Relaxed structures from a DFT study of an adatom of Ti on free-standing monolayer 2H-WTe2

They can include metastable forms and reference structures, such as a clean host or a free molecule. Learned potentials proposed many of the starting structures, and made any amorphous part.

A slab (Te72TiW36, charge -2, net moment 2 μB), relaxed in r2SCAN+rVV10:
109
Lattice="21.2283 0 0 -10.6142 18.3843 0 0 0 20" pbc="T T F"
Te 0.001 2.068 7.167
Te 7.066 2.029 7.431
Te 10.615 2.036 7.424
Te 14.165 2.028 7.431
Te 5.319 5.101 7.404
Te 8.845 5.098 7.437
Te 12.385 5.098 7.437
Te 15.911 5.1 7.405
Te 0.001 8.139 7.406
Te -3.526 8.171 7.412
Te 3.528 8.172 7.411
Te 7.067 8.165 7.439
Te 10.615 8.162 7.402
Te 14.163 8.164 7.439
Te -5.302 11.226 7.417
Te -1.763 11.217 7.442
Te 1.765 11.217 7.442
Te 5.304 11.227 7.417
Te -7.061 14.285 7.39
Te 0.001 14.29 7.407
Te 7.063 14.286 7.39
Te 10.615 14.265 7.411
Te -5.342 17.37 7.428
Te -1.778 17.357 7.439
Te 1.779 17.357 7.439
Te 5.344 17.37 7.428
Te 3.518 2.076 7.458
Te 17.712 2.074 7.458
Te -1.789 5.032 7.536
Te 1.792 5.033 7.536
Te 8.833 11.228 7.459
Te 12.396 11.227 7.459
Te -3.551 14.302 7.46
Te 3.553 14.302 7.46
Te -8.925 17.36 7.587
Te 8.929 17.361 7.587
W 10.615 0.002 9.224
W 3.582 0.053 9.249
W 17.649 0.05 9.249
W 8.842 3.042 9.224
W 12.388 3.042 9.224
W 5.343 3.103 9.236
W 15.889 3.101 9.236
W 7.061 6.111 9.223
W 10.615 6.145 9.221
W 14.169 6.11 9.223
W 0.001 6.156 9.241
W 3.63 6.169 9.229
W 17.601 6.168 9.229
W -5.279 9.198 9.224
W -1.749 9.156 9.228
W 1.751 9.156 9.228
W 5.28 9.199 9.224
W 8.863 9.155 9.223
W 12.367 9.154 9.223
W -3.548 12.228 9.226
W 3.55 12.229 9.226
W -7.029 12.28 9.229
W 0.001 12.271 9.225
W 7.03 12.282 9.229
W 10.615 12.268 9.234
W 8.823 15.134 9.244
W 12.407 15.132 9.244
W -5.358 15.328 9.236
W -1.74 15.307 9.226
W 1.742 15.307 9.226
W 5.36 15.329 9.236
W -3.56 18.371 9.231
W 3.562 18.37 9.231
W 0.003 0.437 9.288
W -1.598 2.844 9.257
W 1.6 2.845 9.257
Te -1.805 5.058 10.948
Te 1.808 5.059 10.948
Te -8.874 17.317 10.91
Te 8.878 17.318 10.91
Te 7.078 2.031 11.03
Te 10.615 2.038 11.023
Te 14.152 2.03 11.029
Te 3.546 2.075 11.047
Te 17.685 2.073 11.047
Te 8.848 5.1 11.008
Te 12.383 5.1 11.008
Te -3.531 8.177 11.041
Te 3.532 8.177 11.041
Te 7.068 8.165 11.007
Te 10.615 8.159 11.042
Te 14.162 8.164 11.007
Te -5.299 11.221 11.035
Te -1.763 11.219 11.011
Te 1.764 11.219 11.011
Te 5.3 11.221 11.035
Te 8.829 11.218 10.998
Te 12.4 11.217 10.998
Te -3.542 14.296 10.998
Te 0.001 14.289 11.044
Te 3.544 14.297 10.998
Te -5.317 17.365 11.048
Te -1.771 17.356 11.014
Te 1.772 17.356 11.014
Te 5.319 17.365 11.049
Te 5.327 5.11 11.054
Te 15.904 5.109 11.054
Te 0.001 8.153 11.058
Te 10.615 14.246 11.074
Te -7.048 14.267 11.084
Te 7.05 14.269 11.084
Te 0.001 2.158 11.417
Ti 10.618 18.195 12.833

A slab (Te72TiW36, net moment 2 μB), relaxed in r2SCAN+rVV10:
109
Lattice="21.2283 0 0 -10.6142 18.3843 0 0 0 20" pbc="T T F"
Te 0.015 2.265 8.145
Te -1.763 5.267 8.11
Te 1.785 5.317 8.091
Te 8.703 17.233 8.138
Te -5.164 17.279 8.079
Te 5.164 17.28 8.079
Te 7.071 2.02 8.206
Te 10.619 2.041 8.186
Te 14.168 2.017 8.208
Te 5.296 5.104 8.202
Te 8.845 5.093 8.213
Te 12.399 5.089 8.212
Te 15.947 5.092 8.2
Te -3.555 8.201 8.208
Te -0.005 8.247 8.203
Te 3.563 8.22 8.207
Te 7.088 8.16 8.193
Te 10.62 8.157 8.198
Te 14.15 8.153 8.193
Te -5.303 11.218 8.19
Te -1.765 11.248 8.183
Te 1.759 11.25 8.187
Te 5.3 11.224 8.187
Te 8.842 11.219 8.203
Te 12.391 11.222 8.209
Te 6.997 14.242 8.181
Te -7.004 14.252 8.163
Te -3.509 14.262 8.211
Te -0.004 14.287 8.184
Te 3.501 14.266 8.207
Te 10.599 14.296 8.226
Te -8.778 17.263 8.229
Te 1.74 17.35 8.203
Te -1.742 17.351 8.205
Te 3.476 2.004 8.292
Te 17.763 1.97 8.314
W 10.613 0.015 10
Ti 19.838 0.716 10
W 1.486 0.882 10
W 8.851 3.034 10
W 12.382 3.034 10
W 5.32 3.067 10
W 15.924 3.058 10
W -1.713 3.39 10
W 1.719 3.484 10
W 7.061 6.126 10
W 10.622 6.121 10
W 14.18 6.12 10
W -3.515 6.154 10
W 0.01 6.205 10
W 3.532 6.171 10
W -1.781 9.238 10
W 1.775 9.237 10
W 5.34 9.206 9.999
W 8.848 9.172 9.999
W 12.39 9.171 10
W 15.897 9.198 10
W -7.046 12.248 10
W -3.529 12.218 10
W 3.525 12.223 9.999
W 7.049 12.227 9.999
W 10.611 12.236 10
W -0.006 12.261 10
W -8.742 15.179 10
W 8.732 15.217 9.999
W -5.268 15.322 10
W -1.745 15.302 10
W 1.736 15.301 9.999
W 5.252 15.321 9.999
W -6.778 18.115 10
W 6.79 18.117 9.999
W -3.536 18.34 10
W 3.527 18.33 9.999
Te 3.476 2.004 11.708
Te 17.763 1.97 11.685
Te 7.071 2.02 11.794
Te 10.619 2.041 11.813
Te 14.168 2.017 11.791
Te 5.296 5.105 11.798
Te 8.845 5.093 11.786
Te 12.399 5.089 11.787
Te 15.947 5.092 11.8
Te -3.555 8.201 11.792
Te -0.005 8.247 11.796
Te 3.563 8.221 11.792
Te 7.088 8.16 11.806
Te 10.62 8.157 11.801
Te 14.15 8.153 11.806
Te -5.303 11.218 11.809
Te -1.765 11.248 11.816
Te 1.759 11.25 11.812
Te 5.3 11.224 11.812
Te 8.842 11.219 11.796
Te 12.391 11.222 11.791
Te 6.997 14.242 11.818
Te -7.004 14.252 11.836
Te -3.509 14.262 11.789
Te -0.004 14.287 11.815
Te 3.501 14.266 11.792
Te 10.599 14.296 11.773
Te -8.778 17.263 11.771
Te 1.74 17.35 11.796
Te -1.742 17.351 11.795
Te 0.015 2.265 11.854
Te -1.763 5.267 11.889
Te 1.785 5.318 11.909
Te 8.703 17.232 11.861
Te -5.164 17.279 11.921
Te 5.164 17.28 11.919

A slab (Te72TiW36, net moment 2 μB), relaxed in HSE06:
109
Lattice="21.1208 0 0 -10.5604 18.2912 0 0 0 20" pbc="T T F"
Te -1.756 5.256 8.117
Te 1.776 5.308 8.097
Te -5.129 17.192 8.083
Te 5.131 17.194 8.089
Te 7.037 2.015 8.209
Te 10.564 2.037 8.188
Te 14.091 2.013 8.211
Te 0.016 2.273 8.157
Te 5.268 5.086 8.204
Te 8.799 5.074 8.217
Te 12.334 5.071 8.215
Te 15.863 5.075 8.201
Te 7.051 8.125 8.197
Te 10.565 8.122 8.199
Te 14.077 8.119 8.198
Te -3.539 8.17 8.209
Te -0.006 8.219 8.201
Te 3.544 8.191 8.21
Te -5.276 11.168 8.19
Te -1.757 11.197 8.188
Te 1.749 11.2 8.191
Te 5.271 11.174 8.188
Te 8.793 11.167 8.209
Te 12.329 11.17 8.212
Te -6.966 14.184 8.166
Te -3.487 14.193 8.211
Te -0.004 14.221 8.185
Te 3.479 14.197 8.209
Te 6.957 14.175 8.181
Te 10.544 14.223 8.228
Te -8.721 17.178 8.238
Te 8.653 17.15 8.15
Te -1.73 17.267 8.207
Te 1.728 17.266 8.204
Te 3.458 1.999 8.296
Te 17.665 1.968 8.317
W 10.56 0.02 10
Ti 19.725 0.731 10
W 1.484 0.885 10
W 8.806 3.024 10
W 12.316 3.026 10
W 5.296 3.059 10
W 15.836 3.053 10
W -1.717 3.384 10
W 1.717 3.479 10
W -3.506 6.138 10
W 7.023 6.101 10
W 10.567 6.099 10
W 14.107 6.095 10
W 0.011 6.197 10
W 3.519 6.154 10
W 8.803 9.129 10
W 12.324 9.13 10
W -1.771 9.197 10
W 1.762 9.198 10
W 5.312 9.17 10
W 15.816 9.161 10
W -7.008 12.189 10
W -3.514 12.163 10
W -0.006 12.208 10
W 3.508 12.167 10
W 7.007 12.173 10
W 10.557 12.177 10
W -8.697 15.099 10
W 8.684 15.133 10
W -5.233 15.244 10
W -1.735 15.228 10
W 1.724 15.229 10
W 5.22 15.239 10
W -6.733 18.03 10
W 6.753 18.035 10
W 3.498 18.245 10
W -3.511 18.253 10
Te 3.458 2 11.704
Te 17.665 1.968 11.683
Te 7.037 2.015 11.791
Te 10.564 2.037 11.812
Te 14.091 2.013 11.789
Te 0.016 2.273 11.842
Te 5.268 5.086 11.796
Te 8.799 5.074 11.783
Te 12.334 5.071 11.785
Te 15.863 5.075 11.799
Te 7.051 8.125 11.803
Te 10.565 8.122 11.801
Te 14.077 8.119 11.803
Te -3.539 8.17 11.791
Te -0.006 8.219 11.8
Te 3.544 8.19 11.791
Te -5.276 11.168 11.81
Te -1.757 11.197 11.812
Te 1.749 11.2 11.81
Te 5.271 11.174 11.813
Te 8.793 11.167 11.792
Te 12.329 11.17 11.788
Te -6.966 14.184 11.834
Te -3.487 14.193 11.789
Te -0.004 14.221 11.815
Te 3.479 14.197 11.792
Te 6.957 14.175 11.819
Te 10.544 14.223 11.772
Te -8.722 17.178 11.762
Te 8.654 17.15 11.849
Te -1.73 17.268 11.793
Te 1.728 17.266 11.796
Te -1.756 5.256 11.883
Te 1.776 5.308 11.903
Te -5.129 17.192 11.917
Te 5.131 17.195 11.912

A slab (Te72TiW36, charge +2, net moment 2 μB), relaxed in HSE06:
109
Lattice="21.1208 0 0 -10.5604 18.2912 0 0 0 20" pbc="T T F"
Te 0 2.034 7.441
Te 3.529 2.038 7.37
Te 7.042 2.038 7.368
Te 10.561 2.036 7.352
Te 14.08 2.038 7.367
Te 17.592 2.038 7.37
Te -1.768 5.077 7.375
Te 1.769 5.077 7.375
Te 5.286 5.079 7.367
Te 8.804 5.083 7.35
Te 12.318 5.083 7.351
Te 15.836 5.079 7.367
Te -3.523 8.129 7.353
Te 0.001 8.12 7.367
Te 3.525 8.129 7.353
Te 7.044 8.128 7.353
Te 10.561 8.126 7.35
Te 14.078 8.128 7.352
Te -5.282 11.175 7.353
Te -1.761 11.177 7.353
Te 1.762 11.177 7.353
Te 5.283 11.175 7.353
Te 8.805 11.175 7.367
Te 12.317 11.175 7.368
Te -7.048 14.221 7.375
Te -3.528 14.232 7.367
Te 0.001 14.228 7.353
Te 3.529 14.232 7.367
Te 7.049 14.221 7.375
Te 10.561 14.217 7.37
Te -8.799 17.274 7.442
Te -5.279 17.285 7.375
Te -1.758 17.279 7.353
Te 1.759 17.279 7.353
Te 5.28 17.285 7.375
Te 8.8 17.275 7.442
W 0 0.001 9.241
W 3.56 0.037 9.198
W 7.053 0.002 9.164
W 10.561 0.005 9.153
W 14.069 0.002 9.164
W 17.563 0.037 9.198
W 5.28 3.049 9.175
W 15.841 3.049 9.175
W 1.812 3.063 9.198
W 8.807 3.056 9.155
W 12.315 3.056 9.155
W 19.31 3.064 9.198
W -3.527 6.107 9.164
W 0 6.083 9.172
W 3.529 6.107 9.164
W 7.05 6.099 9.155
W 10.561 6.098 9.152
W 14.072 6.099 9.155
W -1.766 9.145 9.154
W 1.767 9.145 9.154
W 5.284 9.144 9.153
W 8.804 9.137 9.155
W 12.318 9.137 9.155
W 15.838 9.144 9.153
W -7.035 12.183 9.164
W -3.523 12.188 9.154
W 0.001 12.195 9.151
W 3.525 12.189 9.154
W 7.036 12.183 9.164
W 10.561 12.195 9.175
W -1.756 15.249 9.154
W 1.757 15.249 9.154
W 8.814 15.191 9.198
W 12.308 15.19 9.198
W -5.293 15.251 9.172
W 5.293 15.25 9.172
Te 0 2.129 10.947
Te -8.717 17.227 10.946
Te 8.718 17.227 10.947
Te 7.062 2.039 10.96
Te 10.561 2.035 10.954
Te 14.06 2.039 10.96
Te 3.56 2.055 11.008
Te 17.562 2.055 11.008
Te -1.781 5.122 10.978
Te 1.782 5.122 10.977
Te 5.297 5.097 10.96
Te 8.807 5.085 10.956
Te 12.315 5.085 10.956
Te 15.825 5.097 10.96
Te -3.526 8.142 10.958
Te 0.001 8.139 10.951
Te 3.527 8.142 10.958
Te 7.043 8.128 10.954
Te 10.561 8.122 10.956
Te 14.079 8.128 10.954
Te -5.272 11.166 10.958
Te -1.758 11.179 10.951
Te 1.759 11.179 10.951
Te 5.273 11.166 10.958
Te 8.795 11.157 10.96
Te 12.327 11.157 10.96
Te -7.015 14.188 10.978
Te -3.512 14.222 10.951
Te 0.001 14.224 10.951
Te 3.513 14.222 10.951
Te 7.016 14.188 10.978
Te 10.561 14.182 11.009
Te -5.234 17.273 10.978
Te -1.745 17.274 10.958
Te 1.747 17.274 10.958
Te 5.235 17.273 10.978
Ti 0.001 0 12.65

A slab (Te72TiW36, charge +1, net moment 1 μB), relaxed in HSE06:
109
Lattice="21.1208 0 0 -10.5604 18.2912 0 0 0 20" pbc="T T F"
Te -0.001 2.034 7.389
Te 3.528 2.029 7.407
Te 7.044 2.03 7.396
Te 10.561 2.034 7.398
Te 14.078 2.03 7.397
Te 17.594 2.028 7.409
Te -1.761 5.082 7.408
Te 1.761 5.082 7.408
Te 5.286 5.089 7.403
Te 8.8 5.09 7.414
Te 12.322 5.091 7.418
Te 15.835 5.088 7.405
Te -3.529 8.142 7.441
Te 0 8.132 7.409
Te 3.528 8.142 7.437
Te 7.035 8.144 7.397
Te 10.561 8.145 7.417
Te 14.085 8.146 7.398
Te -5.294 11.182 7.428
Te -1.758 11.18 7.415
Te 1.758 11.18 7.415
Te 5.295 11.183 7.432
Te -7.022 14.206 7.387
Te -3.527 14.221 7.441
Te 0 14.226 7.413
Te 3.526 14.222 7.439
Te 7.024 14.209 7.386
Te 10.561 14.191 7.364
Te -8.797 17.289 7.383
Te -5.274 17.272 7.392
Te -1.757 17.27 7.407
Te 1.758 17.271 7.409
Te 5.276 17.271 7.396
Te 8.799 17.284 7.388
Te 8.892 11.259 7.644
Te 12.229 11.263 7.651
W 8.836 15.216 9.145
W 12.288 15.226 9.142
W 0.002 0.021 9.193
W 7.038 -0.001 9.199
W 10.56 0.008 9.201
W 14.083 0 9.201
W -1.749 3.038 9.2
W 1.749 3.038 9.199
W 8.799 3.045 9.198
W 12.323 3.043 9.199
W 5.292 3.054 9.197
W 15.829 3.053 9.199
W 0 6.098 9.206
W 3.524 6.085 9.207
W 7.036 6.119 9.208
W 10.558 6.111 9.213
W 14.088 6.122 9.21
W 17.597 6.083 9.209
W 8.777 9.058 9.242
W 12.344 9.055 9.244
W -1.744 9.155 9.217
W 1.746 9.153 9.216
W 5.31 9.152 9.231
W 15.807 9.157 9.233
W -3.519 12.168 9.223
W -0.001 12.199 9.216
W 3.517 12.172 9.223
W -1.751 15.247 9.214
W 1.753 15.247 9.215
W -5.32 15.266 9.208
W 5.32 15.261 9.21
W -7.018 18.276 9.192
W 7.021 18.276 9.195
W -6.973 12.253 9.266
W 6.984 12.255 9.265
W 10.55 12.542 9.518
Te 0 2.038 11.01
Te 3.529 2.034 10.984
Te 7.043 2.031 10.997
Te 10.56 2.036 11
Te 14.078 2.031 11
Te 17.593 2.034 10.986
Te -1.759 5.073 11.001
Te 1.76 5.073 10.999
Te 5.284 5.076 11.002
Te 8.796 5.074 10.995
Te 12.324 5.076 10.993
Te 15.837 5.076 11.005
Te -3.516 8.127 10.998
Te 0.001 8.122 11.016
Te 3.515 8.126 11
Te 8.711 11.123 11.032
Te 12.406 11.13 11.027
Te -1.749 11.179 11.022
Te 1.749 11.179 11.021
Te 5.252 11.179 11.048
Te -3.539 14.233 10.993
Te 0 14.23 11.017
Te 3.538 14.233 10.996
Te -7.103 14.274 11.032
Te 7.103 14.272 11.035
Te -8.795 17.317 11.015
Te -5.265 17.282 11.011
Te -1.758 17.283 11.002
Te 1.757 17.283 11.002
Te 5.267 17.28 11.011
Te 8.799 17.312 11.015
Te 7.016 8.101 11.057
Te 10.559 8.105 11.053
Te 14.104 8.103 11.061
Te -5.25 11.179 11.055
Ti 10.568 15.182 11.09
Te 10.553 13.214 12.636

A slab (Te72TiW36, charge +1, net moment 3 μB), relaxed in HSE06:
109
Lattice="21.1208 0 0 -10.5604 18.2912 0 0 0 20" pbc="T T F"
Te 3.53 2.037 7.247
Te 17.593 2.037 7.247
Te 10.562 8.127 7.25
Te 10.562 14.216 7.247
Te 0.001 2.047 7.268
Te 7.043 2.035 7.257
Te 10.562 2.034 7.252
Te 14.08 2.035 7.257
Te -1.765 5.084 7.257
Te 1.767 5.084 7.257
Te 5.285 5.081 7.257
Te 8.803 5.082 7.25
Te 12.32 5.082 7.25
Te 15.838 5.081 7.257
Te -3.521 8.131 7.251
Te 0.001 8.126 7.256
Te 3.524 8.13 7.251
Te 7.043 8.128 7.252
Te 14.08 8.128 7.252
Te -5.279 11.175 7.25
Te -1.759 11.178 7.252
Te 1.762 11.178 7.252
Te 5.281 11.175 7.25
Te 8.803 11.175 7.257
Te 12.32 11.175 7.257
Te -7.039 14.22 7.257
Te -3.522 14.228 7.257
Te 0.001 14.227 7.251
Te 3.524 14.228 7.257
Te 7.042 14.22 7.257
Te -8.786 17.267 7.269
Te -5.274 17.278 7.256
Te -1.757 17.276 7.251
Te 1.759 17.276 7.251
Te 5.276 17.278 7.256
Te 8.789 17.267 7.269
W 0.001 0.001 9.035
W 10.562 0.002 9.05
W 10.562 6.097 9.049
W -5.28 9.145 9.049
W -1.762 9.145 9.049
W 1.764 9.145 9.049
W 5.283 9.145 9.049
W -3.521 12.191 9.049
W 0.001 12.194 9.048
W 3.524 12.191 9.05
W -1.757 15.245 9.05
W 1.76 15.245 9.05
W 3.539 0.022 9.058
W 7.048 0 9.053
W 14.076 0 9.053
W 17.584 0.022 9.058
W 5.279 3.047 9.057
W 15.845 3.047 9.057
W 1.789 3.052 9.058
W 8.805 3.053 9.05
W 12.319 3.053 9.05
W 19.334 3.052 9.057
W -3.523 6.102 9.052
W 0.001 6.09 9.054
W 3.526 6.102 9.052
W 7.046 6.097 9.05
W 14.077 6.097 9.05
W 8.804 9.141 9.05
W 12.319 9.141 9.05
W -7.036 12.188 9.052
W 7.039 12.188 9.053
W 10.561 12.197 9.057
W -5.286 15.247 9.055
W 5.288 15.246 9.055
W 8.812 15.216 9.058
W 12.311 15.216 9.058
Te 7.05 2.035 10.848
Te 10.562 2.033 10.848
Te 14.074 2.035 10.848
Te 0.001 2.055 10.821
Te 5.288 5.086 10.849
Te 8.805 5.082 10.849
Te 12.319 5.082 10.849
Te 15.836 5.086 10.849
Te -3.522 8.134 10.849
Te 0.001 8.131 10.845
Te 3.524 8.134 10.849
Te 7.043 8.129 10.847
Te 10.562 8.126 10.85
Te 14.081 8.128 10.847
Te -5.276 11.173 10.85
Te -1.758 11.178 10.846
Te 1.761 11.178 10.846
Te 5.278 11.173 10.85
Te 8.8 11.169 10.848
Te 12.324 11.17 10.848
Te -3.517 14.225 10.845
Te 0.001 14.225 10.847
Te 3.519 14.225 10.845
Te -8.781 17.264 10.82
Te -1.753 17.275 10.849
Te 1.756 17.275 10.849
Te 8.783 17.264 10.82
Te 3.534 2.04 10.865
Te 17.589 2.04 10.865
Te -1.768 5.094 10.851
Te 1.771 5.094 10.851
Te -7.032 14.212 10.852
Te 7.035 14.212 10.852
Te 10.562 14.211 10.866
Te -5.263 17.276 10.852
Te 5.266 17.276 10.852
Ti 0.001 -0.001 12.753

A slab (Te72TiW36, charge +1, net moment 1 μB), relaxed in HSE06:
109
Lattice="21.1208 0 0 -10.5604 18.2912 0 0 0 20" pbc="T T F"
Te 0.001 2.035 7.386
Te 3.529 2.03 7.406
Te 7.045 2.03 7.396
Te 10.562 2.034 7.396
Te 14.079 2.03 7.396
Te 17.595 2.029 7.409
Te -1.76 5.083 7.407
Te 1.762 5.083 7.407
Te 5.287 5.09 7.401
Te 8.801 5.091 7.414
Te 12.323 5.091 7.416
Te 15.837 5.089 7.403
Te -3.527 8.143 7.44
Te 0.001 8.133 7.408
Te 3.529 8.143 7.437
Te 7.036 8.145 7.395
Te 10.562 8.145 7.416
Te 14.088 8.145 7.395
Te -5.294 11.182 7.428
Te -1.757 11.181 7.414
Te 1.759 11.181 7.415
Te 5.296 11.183 7.43
Te -7.023 14.209 7.386
Te -3.526 14.222 7.441
Te 0.001 14.227 7.412
Te 3.528 14.223 7.439
Te 7.026 14.21 7.387
Te 10.562 14.192 7.36
Te -8.797 17.289 7.384
Te -5.273 17.272 7.391
Te -1.756 17.27 7.407
Te 1.759 17.271 7.409
Te 5.276 17.272 7.394
Te 8.799 17.286 7.386
Te 8.893 11.261 7.646
Te 12.231 11.261 7.648
W 8.839 15.219 9.144
W 12.286 15.223 9.141
W 0.001 0.023 9.192
W 7.039 -0.002 9.198
W 10.561 0.009 9.201
W 14.085 0 9.2
W -1.747 3.039 9.198
W 1.75 3.038 9.197
W 8.801 3.045 9.197
W 12.324 3.043 9.198
W 5.293 3.055 9.196
W 15.83 3.054 9.198
W 0 6.1 9.205
W 3.526 6.085 9.206
W 7.036 6.12 9.207
W 10.561 6.111 9.211
W 14.09 6.121 9.209
W 17.598 6.083 9.207
W 8.777 9.055 9.241
W 12.347 9.054 9.242
W -1.742 9.155 9.216
W 1.746 9.154 9.216
W 5.313 9.154 9.23
W 15.809 9.156 9.232
W -3.518 12.168 9.223
W 0 12.201 9.216
W 3.52 12.171 9.222
W -1.749 15.247 9.214
W 1.753 15.246 9.214
W -5.321 15.267 9.208
W 5.321 15.264 9.209
W -7.016 18.278 9.191
W 7.02 18.276 9.194
W -6.975 12.255 9.264
W 6.98 12.255 9.264
W 10.561 12.545 9.516
Te 0.002 2.039 11.01
Te 3.53 2.035 10.983
Te 7.044 2.032 10.996
Te 10.561 2.036 10.999
Te 14.079 2.032 10.999
Te 17.594 2.034 10.984
Te -1.757 5.074 11
Te 1.761 5.074 10.998
Te 5.285 5.076 11.002
Te 8.797 5.075 10.993
Te 12.326 5.076 10.992
Te 15.839 5.076 11.004
Te -3.515 8.127 10.997
Te 0.002 8.123 11.017
Te 3.517 8.127 10.998
Te 8.715 11.126 11.028
Te 12.407 11.128 11.026
Te -1.748 11.179 11.021
Te 1.75 11.179 11.02
Te 5.253 11.179 11.05
Te -3.539 14.233 10.992
Te 0.001 14.231 11.018
Te 3.54 14.233 10.995
Te -7.104 14.275 11.032
Te 7.106 14.273 11.033
Te -8.795 17.318 11.013
Te -5.265 17.283 11.011
Te -1.756 17.283 11.001
Te 1.758 17.283 11.001
Te 5.268 17.281 11.012
Te 8.8 17.314 11.014
Te 7.017 8.102 11.057
Te 10.561 8.105 11.051
Te 14.106 8.102 11.06
Te -5.251 11.179 11.052
Ti 10.567 15.183 11.091
Te 10.557 13.217 12.64

A slab (Te72TiW36, net moment 2 μB), relaxed in HSE06:
109
Lattice="21.1208 0 0 -10.5604 18.2912 0 0 0 20" pbc="T T F"
Te 10.56 14.243 6.802
Te -5.278 11.168 7.049
Te 5.278 11.168 7.049
Te 8.844 11.205 7.04
Te 12.277 11.205 7.041
Te -7.017 14.216 6.972
Te 7.017 14.216 6.972
Te -8.795 17.278 6.993
Te 8.796 17.278 6.993
Te 0 2.036 7.052
Te 3.527 2.023 7.078
Te 7.045 2.035 7.089
Te 10.561 2.036 7.091
Te 14.077 2.035 7.089
Te 17.594 2.023 7.078
Te -1.763 5.077 7.08
Te 1.764 5.077 7.08
Te 5.287 5.081 7.087
Te 8.803 5.084 7.094
Te 12.318 5.084 7.094
Te 15.834 5.081 7.087
Te -3.521 8.122 7.079
Te 0 8.123 7.079
Te 3.522 8.122 7.078
Te 7.052 8.136 7.074
Te 10.561 8.133 7.066
Te 14.069 8.136 7.074
Te -1.757 11.173 7.072
Te 1.757 11.173 7.072
Te -3.518 14.227 7.07
Te 0 14.226 7.081
Te 3.518 14.227 7.07
Te -5.275 17.277 7.056
Te -1.757 17.277 7.086
Te 1.758 17.277 7.086
Te 5.276 17.277 7.057
W 8.883 15.16 8.699
W 12.238 15.161 8.699
W 7.065 12.215 8.806
W 14.056 12.215 8.806
W 10.56 12.424 8.79
W -5.32 15.241 8.834
W 5.321 15.241 8.834
W -7.055 18.248 8.842
W 7.055 18.248 8.842
W 10.561 18.259 8.806
W 10.561 0.004 8.886
W 1.754 3.03 8.864
W 5.279 3.044 8.881
W 8.803 3.049 8.889
W 12.318 3.049 8.889
W 15.842 3.044 8.881
W 19.367 3.03 8.864
W 0 6.089 8.875
W 3.523 6.091 8.878
W 7.044 6.11 8.882
W 10.56 6.116 8.883
W 14.078 6.11 8.882
W 17.599 6.091 8.878
W -1.761 9.143 8.872
W 1.761 9.143 8.872
W 5.289 9.152 8.862
W 8.822 9.177 8.852
W 12.299 9.177 8.852
W 15.832 9.152 8.862
W -3.53 12.188 8.856
W 0 12.192 8.872
W 3.531 12.188 8.856
W -1.764 15.241 8.875
W 1.765 15.241 8.875
W -3.529 18.285 8.875
W 3.529 18.285 8.875
Te 0 1.983 10.642
Te -5.321 11.199 10.635
Te 5.321 11.199 10.635
Te 8.869 11.298 10.606
Te 12.253 11.298 10.606
Te -7.153 14.218 10.597
Te -3.562 14.225 10.644
Te 3.562 14.225 10.644
Te 7.153 14.217 10.597
Te -8.857 17.176 10.611
Te 8.858 17.176 10.611
Te 3.507 1.991 10.652
Te 7.035 2.025 10.677
Te 10.561 2.033 10.688
Te 14.087 2.025 10.678
Te 17.615 1.991 10.652
Te -1.759 5.063 10.667
Te 1.76 5.063 10.667
Te 5.283 5.082 10.676
Te 8.802 5.094 10.679
Te 12.319 5.094 10.679
Te 15.838 5.082 10.676
Te -3.53 8.135 10.665
Te 0 8.126 10.668
Te 3.531 8.135 10.665
Te 7.063 8.169 10.66
Te 10.561 8.17 10.668
Te 14.058 8.169 10.661
Te -1.771 11.181 10.662
Te 1.772 11.181 10.662
Te 0 14.223 10.67
Te -5.302 17.251 10.653
Te -1.767 17.269 10.674
Te 1.768 17.269 10.674
Te 5.302 17.251 10.653
Ti 10.562 14.673 10.757
Te 10.562 14.084 13.198
